Relaxed structures from a DFT study of interstitial H in amorphous In-Zn oxide (In:Zn = 5:1)

They can include metastable forms and reference structures, such as a clean host or a free molecule. Learned potentials proposed many of the starting structures, and made any amorphous part.

A periodic cell (HIn60O102Zn12, charge +1), relaxed in r2SCAN:
175
Lattice="13.2377 0 0 0 13.2377 0 0 0 13.2377" pbc="T T T"
O 5.116 6.303 0.037
O 0.419 9.484 0.01
In 3.195 12.834 0.034
O 12.106 4.268 0.121
O 9.451 1.052 0.291
In 2.8 5.053 0.282
O 11.312 7.255 0.335
In 5.691 8.273 0.345
O 5.03 11.977 0.437
O 12.437 0.831 0.524
O 6.797 1.773 0.744
In 13.047 6.11 0.675
O 3.7 9.081 0.816
Zn 0.729 11.289 0.901
In 7.622 13.133 0.885
O 3.575 1.363 0.97
In 13.227 2.691 0.994
In 8.971 7.061 1.066
In 11.648 9.305 1.059
O 4.409 3.895 1.175
O 9.165 11.621 1.211
O 7.595 4.346 1.336
In 10.822 13.057 1.31
O 1.808 6.539 1.429
O 1.697 3.708 1.729
O 12.17 11.378 1.718
In 5.76 5.384 1.811
O 6.268 9.502 1.883
O 2.421 11.668 1.888
O 9.514 8.936 2.018
O 7.172 6.953 2.279
In 4.686 10.961 2.256
In 2.895 8.039 2.458
O 6.741 11.953 2.528
In 3.495 2.504 2.648
In 7.229 2.782 2.691
O 12.144 2.853 2.768
O 12.719 5.805 2.804
O 9.803 6.236 2.845
In 8.155 10.437 2.798
O 8.05 0.885 3.122
O 4.407 6.64 3.052
O 12.082 9.071 3.095
In 10.953 4.526 3.175
O 11.101 0.16 3.365
In 1.246 4.679 3.512
O 5.402 1.915 3.575
In 5.914 8.232 3.59
O 9.111 3.47 3.674
O 6.34 4.524 3.727
O 4.158 9.401 3.731
O 1.942 1.376 3.754
O 1.571 8.886 3.81
In 11.856 11.319 3.848
In 2.25 12.527 3.771
In 10.222 8.378 3.916
O 4.367 12.352 3.898
In 8.025 5.751 3.956
In 6.314 0.029 4.07
In 12.904 1.406 4.077
In 0.006 7.564 4.064
O 3.256 3.968 4.22
In 9.661 1.467 4.264
O 9.85 10.584 4.276
O 7.219 9.578 4.6
O 0.196 12.634 4.558
O 1.325 6.195 4.863
O 0.527 3.264 5
In 4.639 5.549 4.953
O 6.37 6.862 5.148
O 10.947 4.863 5.241
O 9.031 7.214 5.214
O 11.704 7.942 5.444
O 11.377 1.965 5.499
Zn 5.408 2.473 5.463
In 2.847 9.35 5.452
In 2.374 2.57 5.731
O 2.382 11.512 5.681
O 9.338 0.093 5.9
O 7.308 2.08 5.907
Zn 4.284 12.335 5.944
H 5.472 10.28 6.077
O 11.892 11.033 6.126
O 6.291 12.636 6.084
O 3.988 1.252 6.184
O 3.576 7.174 6.206
In 12.293 3.796 6.334
In 7.548 8.32 6.252
In 9.661 11.262 6.306
O 5.508 4.203 6.402
In 10.536 6.409 6.482
O 4.645 10.316 6.588
In 0.569 12.271 6.727
O 1.134 8.61 6.779
In 1.726 6.125 6.901
In 7.79 3.695 7.039
O 1.316 1.127 7.133
O 2.626 4.207 7.074
In 12.336 9.217 7.07
O 9.071 9.466 7.183
In 7.609 0.489 7.293
In 10.616 1.178 7.285
O 12.849 5.566 7.271
O 8.845 5.417 7.458
Zn 4.685 7.432 7.757
Zn 3.134 0.839 7.938
O 11.183 7.625 8.035
O 6.601 7.7 8.001
O 12.193 0.055 8.062
O 9.06 2.281 8.147
O 11.772 2.872 8.142
In 4.444 4.055 8.221
O 9.179 12.282 8.235
O 1.129 11.033 8.317
Zn 4.662 10.784 8.572
In 1.857 9.002 8.728
In 0.19 1.824 8.857
O 6.696 4.066 8.859
O 3.939 8.953 8.908
O 3.612 12.467 8.888
In 7.486 6.046 8.964
O 1.311 6.879 8.963
O 11.555 10.091 9.026
O 3.954 2.228 9.126
O 4.015 5.925 9.058
In 9.83 8.916 9.074
In 12.494 6.377 9.164
O 6.889 0.809 9.341
In 11.186 12.11 9.471
Zn 10.448 3.22 9.637
Zn 5 0.37 9.838
O 1.155 3.635 9.832
O 5.968 11.535 9.804
O 9.028 7.18 10.035
O 1.413 0.71 10.139
Zn 7.288 2.604 10.065
In 7.967 12.163 10.062
In 1.809 11.813 10.222
O 11.421 4.934 10.336
In 2.336 5.723 10.44
Zn 4.582 7.803 10.428
O 8.59 10.007 10.44
O 6.255 6.611 10.599
O 1.265 9.619 10.596
O 11.95 7.723 10.713
O 11.851 1.925 10.793
O 12.761 11.909 10.818
In 2.667 2.375 10.869
O 9.822 12.727 10.906
O 9.052 2.846 11.033
In 7.492 8.268 11.027
In 12.528 9.74 11.217
In 12.958 3.83 11.441
O 3.061 7.401 11.507
O 4.183 0.942 11.589
O 3.559 4.287 11.627
Zn 5.421 5.184 11.641
In 10.559 6.479 11.614
O 5.63 9.085 11.634
O 3.335 11.024 11.57
Zn 10.079 1.235 11.717
O 6.363 3.462 11.726
In 5.42 11.162 11.803
In 13.206 0.516 11.857
O 1.018 5.47 12.164
O 7.411 11.943 12.226
O 1.066 2.375 12.374
In 2.4 9.191 12.368
O 10.905 9.996 12.482
In 8.959 10.533 12.614
O 1.337 12.381 12.61
O 8.995 5.702 12.658
In 8.238 3.668 12.788
In 5.059 2.299 13.026
O 8.02 8.557 12.997

A periodic cell (HIn60O102Zn12, charge +1), relaxed in HSE06:
175
Lattice="13.2377 0 0 0 13.2377 0 0 0 13.2377" pbc="T T T"
O 5.198 6.316 0.03
O 12.13 4.249 0.113
In 3.189 12.876 0.066
O 9.487 0.959 0.296
In 2.74 4.961 0.293
O 11.356 7.261 0.321
In 5.651 8.284 0.342
O 4.964 11.925 0.42
O 12.466 0.802 0.523
In 13.044 6.079 0.687
O 6.787 1.723 0.784
O 3.66 9.051 0.81
Zn 0.735 11.303 0.884
In 7.666 13.12 0.887
O 3.615 1.373 1.002
In 13.212 2.67 0.992
In 8.964 7.078 1.091
In 11.671 9.298 1.067
O 4.401 3.903 1.174
O 9.17 11.584 1.232
O 7.58 4.324 1.309
In 10.854 13.015 1.308
O 1.806 6.487 1.423
O 1.681 3.673 1.746
O 12.186 11.363 1.745
In 5.765 5.38 1.801
O 6.236 9.49 1.877
O 2.398 11.698 1.893
O 9.51 8.923 2.048
O 7.166 6.956 2.28
In 4.664 10.947 2.25
In 2.891 7.991 2.442
O 6.734 11.94 2.496
In 3.52 2.505 2.675
In 7.264 2.772 2.68
O 12.177 2.858 2.78
O 12.71 5.779 2.805
O 9.782 6.188 2.832
In 8.14 10.428 2.797
O 4.414 6.627 3.048
O 12.084 9.051 3.094
O 8.042 0.867 3.152
In 10.941 4.499 3.2
O 11.113 0.152 3.354
In 1.228 4.647 3.521
O 5.427 1.931 3.6
O 9.149 3.395 3.643
In 5.894 8.233 3.579
O 6.376 4.525 3.708
O 4.137 9.389 3.72
O 1.955 1.378 3.767
O 1.576 8.8 3.802
In 2.237 12.54 3.769
In 8.005 5.795 3.943
In 10.227 8.416 3.936
In 11.851 11.338 3.862
O 4.352 12.349 3.865
In 6.29 0.02 4.021
In 12.904 1.414 4.096
In 13.224 7.527 4.058
O 3.248 3.97 4.219
In 9.675 1.426 4.259
O 9.852 10.597 4.289
O 7.214 9.563 4.574
O 0.187 12.652 4.573
In 4.654 5.537 4.942
O 1.257 6.143 4.888
O 0.534 3.242 5.019
O 6.365 6.869 5.121
O 9.034 7.229 5.193
O 10.946 4.864 5.258
O 11.699 7.936 5.436
In 2.818 9.342 5.428
O 11.375 1.984 5.491
Zn 5.444 2.456 5.5
O 2.36 11.494 5.642
In 2.384 2.561 5.73
O 9.377 0.104 5.931
Zn 4.283 12.322 5.909
O 7.322 2.078 6.025
O 6.289 12.636 6.025
H 5.444 10.277 6.104
O 11.894 11.025 6.12
O 3.986 1.248 6.183
O 3.547 7.154 6.193
In 7.546 8.323 6.227
In 12.312 3.818 6.335
In 9.673 11.263 6.321
O 5.479 4.208 6.401
In 10.518 6.418 6.474
O 4.611 10.338 6.591
In 0.581 12.266 6.73
O 1.119 8.655 6.792
In 1.723 6.096 6.905
O 1.325 1.103 7.138
In 7.847 3.678 7.116
O 2.602 4.181 7.081
In 12.318 9.21 7.052
O 9.072 9.454 7.163
In 7.591 0.412 7.284
In 10.634 1.229 7.281
O 12.85 5.574 7.286
O 8.818 5.452 7.432
Zn 4.651 7.426 7.75
Zn 3.146 0.851 7.942
O 6.575 7.701 7.944
O 11.176 7.633 8.018
O 12.165 0.06 8.056
O 11.843 2.878 8.13
O 9.166 2.362 8.225
In 4.427 4.056 8.207
O 9.059 12.235 8.205
O 1.161 11.069 8.329
Zn 4.64 10.798 8.591
In 1.843 9.016 8.73
In 0.223 1.825 8.849
O 6.712 4.092 8.869
In 7.462 6.085 8.931
O 3.92 8.957 8.893
O 3.631 12.495 8.903
O 1.306 6.882 8.962
O 11.521 10.119 8.991
O 3.956 2.247 9.132
O 4.003 5.905 9.052
In 9.818 8.924 9.062
In 12.49 6.405 9.157
O 6.902 0.819 9.326
In 11.2 12.123 9.47
Zn 10.482 3.228 9.647
Zn 5.011 0.398 9.849
O 1.163 3.612 9.843
O 5.967 11.546 9.825
O 9.016 7.188 10.012
O 1.411 0.713 10.145
Zn 7.307 2.611 10.069
In 7.961 12.141 10.072
In 1.821 11.823 10.228
O 11.447 4.966 10.35
Zn 4.596 7.861 10.429
In 2.346 5.759 10.453
O 8.599 9.988 10.461
O 6.251 6.639 10.574
O 1.227 9.617 10.583
O 11.914 7.769 10.679
O 11.857 1.946 10.815
O 12.748 11.919 10.833
O 9.809 12.781 10.824
In 2.673 2.387 10.87
O 9.053 2.878 11.075
In 7.52 8.241 11.068
In 12.515 9.761 11.231
In 12.976 3.829 11.436
O 3.071 7.435 11.486
O 3.339 10.969 11.504
O 4.189 0.982 11.611
O 3.537 4.308 11.634
Zn 5.395 5.207 11.626
In 10.582 6.512 11.61
O 5.668 9.095 11.648
Zn 10.067 1.25 11.724
O 6.354 3.482 11.736
In 5.409 11.159 11.801
In 13.223 0.527 11.851
O 1.014 5.473 12.155
O 7.417 11.922 12.243
In 2.385 9.202 12.345
O 1.08 2.379 12.384
O 10.912 10.021 12.514
In 8.952 10.509 12.638
O 1.376 12.392 12.581
In 8.223 3.796 12.734
O 9.007 5.777 12.652
O 8.043 8.565 13.017
In 5.093 2.301 13.052
O 0.422 9.508 13.235

A periodic cell (HIn60O102Zn12, charge +1), relaxed in r2SCAN:
175
Lattice="13.2377 0 0 0 13.2377 0 0 0 13.2377" pbc="T T T"
O 5.085 6.299 -0.001
O 0.455 9.502 0.022
In 3.29 12.861 0.055
O 12.109 4.204 0.2
O 9.502 1.001 0.262
O 11.329 7.226 0.323
In 2.852 5.133 0.35
In 5.748 8.259 0.366
O 6.814 1.925 0.548
O 12.477 0.802 0.605
O 5.244 12.094 0.589
In 7.617 0.041 0.698
In 13.045 6.059 0.694
O 3.748 9.116 0.87
Zn 0.762 11.319 0.887
O 3.562 1.424 0.967
In 0.07 2.651 1.034
In 8.993 7.045 1.027
In 11.7 9.263 1.044
O 9.013 11.665 1.173
O 4.422 3.945 1.284
O 7.607 4.437 1.274
O 1.781 6.656 1.35
In 10.832 13.013 1.3
O 12.17 11.352 1.691
O 1.708 3.792 1.757
In 5.776 5.421 1.8
O 6.297 9.619 1.847
O 2.457 11.7 1.911
O 9.62 8.882 1.989
O 7.135 7.051 2.207
In 4.606 10.949 2.264
In 2.89 8.043 2.47
In 7.263 2.809 2.564
In 3.438 2.569 2.655
In 8.268 10.357 2.664
O 12.668 5.807 2.817
O 9.74 6.187 2.833
O 7.864 0.769 2.914
O 12.409 2.979 2.898
In 10.905 4.467 3.126
O 4.418 6.672 3.06
O 12.132 9.061 3.094
O 11.107 0.123 3.348
O 9.244 3.18 3.38
O 5.379 2.033 3.47
O 6.806 11.616 3.475
In 1.056 4.528 3.598
In 5.908 8.301 3.572
O 6.448 4.537 3.724
O 4.16 9.435 3.749
O 1.9 1.429 3.765
In 11.935 11.271 3.836
In 2.273 12.597 3.813
In 10.255 8.392 3.941
O 1.584 8.853 3.851
O 4.363 12.382 3.905
In 7.964 5.909 3.964
In 0.018 7.527 4.047
In 6.191 0.242 4.194
In 9.553 1.291 4.176
In 12.878 1.378 4.161
O 9.934 10.574 4.229
H 6.723 10.995 4.234
O 3.219 4.007 4.281
O 7.445 9.413 4.488
O 0.219 12.613 4.575
O 1.298 6.13 4.859
In 4.548 5.656 4.998
O 6.334 6.934 5.141
O 0.475 3.209 5.211
O 10.799 4.771 5.216
O 9.074 7.215 5.241
Zn 5.37 2.755 5.303
O 11.73 7.911 5.444
O 11.279 1.855 5.521
In 2.812 9.303 5.503
O 7.249 2.118 5.705
O 2.418 11.48 5.668
O 9.173 0.025 5.829
In 2.372 2.662 5.841
Zn 4.472 11.737 5.841
O 11.929 11.013 6.127
O 4.078 1.576 6.225
In 7.599 8.355 6.25
O 6.173 12.656 6.16
O 3.556 7.19 6.256
In 9.705 11.27 6.254
In 12.098 3.704 6.378
O 5.531 4.361 6.412
In 10.577 6.369 6.481
O 4.551 9.977 6.707
O 1.11 8.531 6.838
In 0.627 12.247 6.761
In 7.754 3.724 6.932
In 1.657 6.147 6.899
In 12.341 9.205 7.088
In 7.493 0.597 7.229
O 1.392 1.073 7.161
O 2.651 4.319 7.166
O 9.107 9.52 7.166
In 10.519 1.047 7.309
O 12.731 5.508 7.263
O 8.847 5.412 7.44
Zn 4.822 8.051 7.46
Zn 3.307 0.769 7.817
O 8.887 2.179 7.964
O 11.186 7.621 8.037
O 6.665 7.782 7.996
O 12.22 0.034 8.053
O 11.66 2.773 8.202
In 4.472 4.013 8.241
O 9.361 12.35 8.219
O 1.143 10.984 8.345
Zn 4.621 10.769 8.574
In 0.194 1.777 8.825
O 6.719 4.063 8.787
In 1.87 8.96 8.774
In 7.487 6.065 8.929
O 3.588 12.449 8.928
O 1.328 6.813 8.979
O 3.932 8.896 9.048
In 9.839 8.935 9.049
O 3.958 2.176 9.147
O 11.594 10.065 9.057
In 12.494 6.357 9.163
O 6.865 0.787 9.32
In 11.229 12.088 9.489
O 4.13 5.552 9.61
Zn 10.514 3.233 9.746
O 5.959 11.507 9.806
Zn 4.986 0.348 9.874
O 1.102 3.585 9.85
Zn 7.267 2.604 9.995
O 9.059 7.217 10.016
In 7.966 12.181 9.963
O 1.362 0.68 10.168
In 1.852 11.818 10.263
O 11.443 4.939 10.378
O 8.586 10.044 10.384
In 2.261 5.632 10.511
Zn 4.579 7.691 10.45
O 6.332 6.655 10.584
O 1.347 9.657 10.642
O 12.042 7.713 10.722
O 11.815 1.895 10.857
In 2.637 2.306 10.861
O 12.773 11.89 10.864
O 9.816 12.648 10.937
O 9.03 2.829 10.982
In 7.506 8.308 11.021
In 12.579 9.734 11.227
Zn 5.246 5.176 11.387
In 12.938 3.782 11.498
O 4.194 0.902 11.62
O 6.316 3.528 11.591
In 10.576 6.537 11.585
O 3.027 7.35 11.551
Zn 10.063 1.21 11.684
O 5.631 9.087 11.674
O 3.404 11.075 11.73
In 13.203 0.494 11.904
O 3.524 4.036 11.878
In 5.479 11.171 11.857
O 7.425 12.016 12.141
O 0.99 5.412 12.19
O 1.043 2.331 12.394
In 2.451 9.164 12.411
O 10.929 9.978 12.478
In 9.015 10.627 12.5
O 9.002 5.74 12.594
O 1.397 12.414 12.634
In 8.129 3.77 12.672
In 4.956 2.46 12.968
O 8.081 8.618 12.981

A periodic cell (HIn60O102Zn12, charge +1), relaxed in HSE06:
175
Lattice="13.2377 0 0 0 13.2377 0 0 0 13.2377" pbc="T T T"
O 0.452 9.515 0.015
In 3.272 12.891 0.058
O 12.138 4.202 0.176
O 9.557 0.975 0.261
O 11.368 7.238 0.313
In 2.784 4.997 0.381
In 5.7 8.264 0.364
O 12.494 0.775 0.589
O 6.788 1.87 0.588
O 5.137 12.019 0.555
In 7.696 0.059 0.689
In 13.041 6.043 0.704
O 3.699 9.086 0.864
Zn 0.763 11.324 0.895
O 3.592 1.42 0.996
In 0.032 2.633 1.03
In 8.998 7.06 1.047
In 11.715 9.265 1.055
O 7.59 4.398 1.249
O 9.023 11.655 1.18
O 4.416 3.941 1.305
In 10.865 12.991 1.304
O 1.785 6.561 1.374
O 12.178 11.343 1.724
O 1.685 3.72 1.784
In 5.782 5.415 1.782
O 6.268 9.604 1.836
O 2.43 11.711 1.934
O 9.626 8.875 2.019
O 7.141 7.044 2.202
In 4.545 10.913 2.244
In 2.886 7.984 2.455
In 7.27 2.802 2.57
In 8.256 10.341 2.644
In 3.463 2.547 2.688
O 12.669 5.783 2.817
O 9.729 6.137 2.807
O 7.88 0.772 2.933
O 12.376 2.95 2.886
O 4.43 6.659 3.051
O 12.133 9.052 3.099
In 10.9 4.45 3.16
O 11.117 0.122 3.341
O 9.245 3.163 3.394
O 5.399 2.028 3.513
O 6.829 11.604 3.462
In 1.07 4.532 3.595
In 5.9 8.293 3.555
O 6.465 4.542 3.701
O 4.147 9.409 3.732
O 1.916 1.417 3.783
O 1.595 8.773 3.841
In 2.277 12.6 3.826
In 7.961 5.922 3.936
In 11.926 11.295 3.854
O 4.37 12.355 3.882
In 13.233 7.505 4.048
In 10.259 8.441 3.97
In 6.197 0.215 4.164
In 9.575 1.283 4.167
In 12.89 1.388 4.17
O 9.936 10.589 4.246
H 6.737 10.977 4.208
O 3.207 4.017 4.274
O 7.438 9.401 4.461
O 0.21 12.629 4.592
O 1.232 6.102 4.89
In 4.573 5.644 4.988
O 6.34 6.933 5.112
O 0.482 3.21 5.194
O 10.828 4.782 5.235
O 9.084 7.215 5.211
Zn 5.394 2.714 5.367
O 11.726 7.916 5.446
O 11.298 1.883 5.511
In 2.799 9.297 5.479
O 2.402 11.463 5.642
O 9.226 0.043 5.836
O 7.263 2.131 5.787
In 2.37 2.682 5.841
Zn 4.502 11.715 5.806
O 11.926 11.01 6.131
O 6.193 12.682 6.135
O 4.041 1.579 6.229
O 3.543 7.177 6.232
In 7.609 8.348 6.215
In 9.708 11.279 6.272
In 12.136 3.727 6.381
O 5.503 4.364 6.424
In 10.569 6.378 6.477
O 4.526 9.983 6.693
In 0.634 12.249 6.757
In 1.658 6.147 6.904
O 1.099 8.557 6.853
In 7.782 3.714 6.983
In 12.328 9.206 7.082
O 9.105 9.512 7.143
In 7.533 0.57 7.244
O 1.364 1.072 7.168
O 2.631 4.319 7.177
In 10.543 1.089 7.288
O 12.731 5.522 7.281
O 8.837 5.427 7.428
Zn 4.806 8.069 7.427
Zn 3.277 0.794 7.831
O 6.655 7.776 7.933
O 8.927 2.179 7.999
O 11.176 7.633 8.026
O 12.181 0.04 8.059
O 11.694 2.79 8.191
In 4.452 4.022 8.244
O 9.272 12.326 8.204
O 1.16 11.013 8.342
Zn 4.607 10.783 8.58
In 0.192 1.77 8.837
O 6.731 4.089 8.797
In 1.861 8.977 8.773
In 7.473 6.098 8.899
O 3.598 12.468 8.922
O 1.323 6.82 8.983
O 3.918 8.906 9.023
In 9.818 8.946 9.034
O 11.555 10.088 9.037
O 3.955 2.194 9.152
In 12.488 6.388 9.16
O 6.87 0.793 9.319
In 11.201 12.1 9.482
O 4.119 5.517 9.644
Zn 10.543 3.249 9.748
O 5.955 11.515 9.827
Zn 4.984 0.368 9.875
O 1.102 3.552 9.854
Zn 7.278 2.613 10
O 9.055 7.225 10.002
In 7.949 12.172 9.978
O 1.367 0.676 10.171
In 1.856 11.823 10.247
O 11.47 4.966 10.389
O 8.588 10.031 10.403
In 2.274 5.697 10.537
O 6.329 6.688 10.548
Zn 4.602 7.756 10.453
O 1.298 9.662 10.621
O 12.015 7.749 10.704
O 11.829 1.911 10.857
In 2.638 2.318 10.861
O 12.745 11.908 10.859
O 9.792 12.689 10.893
O 9.043 2.866 10.998
In 7.536 8.282 11.064
In 12.555 9.763 11.232
Zn 5.248 5.189 11.398
In 12.965 3.781 11.487
O 3.038 7.413 11.524
O 4.184 0.921 11.63
O 6.326 3.534 11.613
In 10.593 6.557 11.584
Zn 10.072 1.23 11.675
O 5.67 9.099 11.691
O 3.386 11.04 11.657
In 13.221 0.492 11.895
O 3.531 4.006 11.913
In 5.46 11.169 11.855
O 1.01 5.409 12.186
O 7.422 12.003 12.175
O 1.043 2.328 12.403
In 2.428 9.198 12.384
O 10.937 10.019 12.513
In 9.005 10.609 12.514
In 8.137 3.849 12.637
O 9.019 5.79 12.598
O 1.41 12.408 12.627
In 4.97 2.453 12.985
O 8.124 8.628 12.995
O 5.163 6.304 13.218

A periodic cell (HIn60O102Zn12, charge -1), relaxed in r2SCAN:
175
Lattice="13.2377 0 0 0 13.2377 0 0 0 13.2377" pbc="T T T"
O 0.432 9.483 0.075
In 3.174 12.87 0.059
O 12.05 4.252 0.158
O 9.423 0.975 0.251
O 11.297 7.268 0.314
In 5.66 8.234 0.286
In 2.756 4.938 0.387
O 4.991 11.939 0.375
O 12.316 0.859 0.507
O 6.758 1.812 0.707
In 12.999 6.094 0.692
O 3.677 9.048 0.835
In 7.598 13.155 0.764
O 3.638 1.349 1.048
In 13.168 2.668 1.022
In 8.976 7.073 1.049
In 11.652 9.322 1.066
Zn 0.778 11.27 1.066
O 9.167 11.593 1.14
O 4.413 3.893 1.319
O 7.641 4.388 1.347
In 10.789 13.014 1.324
O 1.79 6.439 1.525
O 1.67 3.61 1.793
In 5.771 5.387 1.798
O 6.251 9.475 1.835
O 12.17 11.355 1.797
O 9.49 8.929 2.007
O 2.506 11.686 2.032
In 4.645 10.92 2.171
O 7.188 6.942 2.278
O 6.755 11.98 2.38
In 2.886 7.997 2.471
In 7.266 2.789 2.633
In 3.526 2.486 2.728
In 8.142 10.451 2.689
O 12.122 2.83 2.809
O 12.713 5.782 2.815
O 9.809 6.22 2.814
O 8.125 0.92 3.064
O 4.413 6.627 3.051
O 12.074 8.993 3.066
In 10.961 4.527 3.189
O 11.131 0.181 3.342
In 1.289 4.719 3.504
In 5.906 8.184 3.52
O 5.471 1.912 3.587
O 9.102 3.494 3.713
O 6.359 4.511 3.738
O 1.574 8.833 3.805
O 4.183 9.389 3.755
O 2.105 1.36 3.891
In 8.058 5.713 3.946
In 10.226 8.431 3.916
In 11.839 11.412 3.942
In 6.386 0.058 3.952
O 4.591 12.13 4.021
In 2.447 12.513 3.98
In 12.962 1.434 4.128
In 13.217 7.55 4.079
O 3.282 4.036 4.245
O 9.787 10.604 4.227
In 9.725 1.488 4.253
O 0.263 12.715 4.523
O 7.104 9.634 4.565
O 1.313 6.204 4.88
O 0.562 3.302 5.004
In 4.642 5.582 5.013
O 6.372 6.89 5.122
O 10.955 4.896 5.244
O 9.027 7.237 5.163
Zn 5.552 10.87 5.282
Zn 5.513 2.623 5.418
O 11.42 2.031 5.516
O 11.684 7.959 5.453
In 2.798 9.317 5.479
O 7.046 12.173 5.627
O 2.252 11.335 5.684
O 9.589 0.126 5.825
In 2.39 2.665 5.795
O 12.08 11.007 6.043
O 7.294 1.964 6.068
In 9.031 11.399 6.1
O 3.598 7.157 6.247
In 7.548 8.311 6.201
O 4.092 1.656 6.297
In 12.301 3.819 6.342
O 5.585 4.301 6.463
In 10.528 6.438 6.483
O 4.653 9.925 6.67
In 0.573 12.209 6.693
O 1.105 8.493 6.828
In 1.707 6.189 6.918
O 1.4 1.045 7.122
In 7.847 3.632 7.129
O 2.633 4.312 7.146
In 12.322 9.258 7.071
O 9.034 9.531 7.061
In 10.564 1.195 7.293
O 12.812 5.616 7.261
In 7.088 0.315 7.367
O 8.789 5.472 7.385
Zn 4.814 8.045 7.464
H 5.386 13.027 7.536
Zn 3.34 0.674 7.753
O 11.155 7.667 8.045
O 6.66 7.796 8
O 12.168 0.056 8.059
O 11.891 2.865 8.147
O 8.744 12.365 8.098
In 4.45 3.956 8.237
O 9.224 2.464 8.262
O 1.016 10.939 8.331
Zn 4.568 10.874 8.428
In 0.261 1.766 8.797
In 1.833 8.948 8.76
O 6.734 4.067 8.894
In 7.454 6.072 8.92
O 1.342 6.81 9.018
O 3.894 8.932 9.001
In 9.729 8.985 8.963
O 11.484 10.106 9.046
O 3.47 12.431 8.973
O 3.907 2.147 9.162
In 12.49 6.39 9.158
In 11.25 12.119 9.483
O 6.843 0.872 9.573
Zn 10.476 3.241 9.631
O 4.119 5.501 9.616
O 5.886 11.53 9.765
Zn 4.927 0.4 9.88
O 1.144 3.629 9.896
O 9.028 7.235 9.987
In 7.893 12.217 10.048
O 1.327 0.673 10.207
Zn 7.291 2.641 10.15
In 1.762 11.778 10.192
O 11.414 4.947 10.337
Zn 4.53 7.689 10.387
O 8.552 10.045 10.392
In 2.255 5.611 10.54
O 6.286 6.659 10.566
O 1.229 9.57 10.618
O 12.025 7.689 10.743
O 11.804 1.92 10.824
O 9.813 12.756 10.795
In 2.615 2.307 10.889
O 12.784 11.871 10.863
In 7.456 8.315 10.978
O 9.059 2.896 11.094
In 12.509 9.714 11.232
Zn 5.245 5.165 11.415
In 12.894 3.778 11.466
O 3.021 7.351 11.541
In 10.53 6.528 11.565
O 5.569 9.077 11.613
O 3.224 11.031 11.621
O 4.122 0.91 11.652
Zn 10.061 1.253 11.704
O 6.321 3.54 11.732
In 5.33 11.151 11.729
In 13.174 0.49 11.904
O 3.52 4.011 11.901
O 0.984 5.405 12.247
O 7.375 11.925 12.181
O 1.004 2.346 12.422
In 2.376 9.162 12.373
O 10.896 9.996 12.481
O 8.972 5.768 12.62
In 8.94 10.529 12.552
In 8.185 3.774 12.751
O 1.27 12.424 12.817
In 4.985 2.391 13.015
O 8.014 8.572 12.954
O 5.145 6.254 13.226
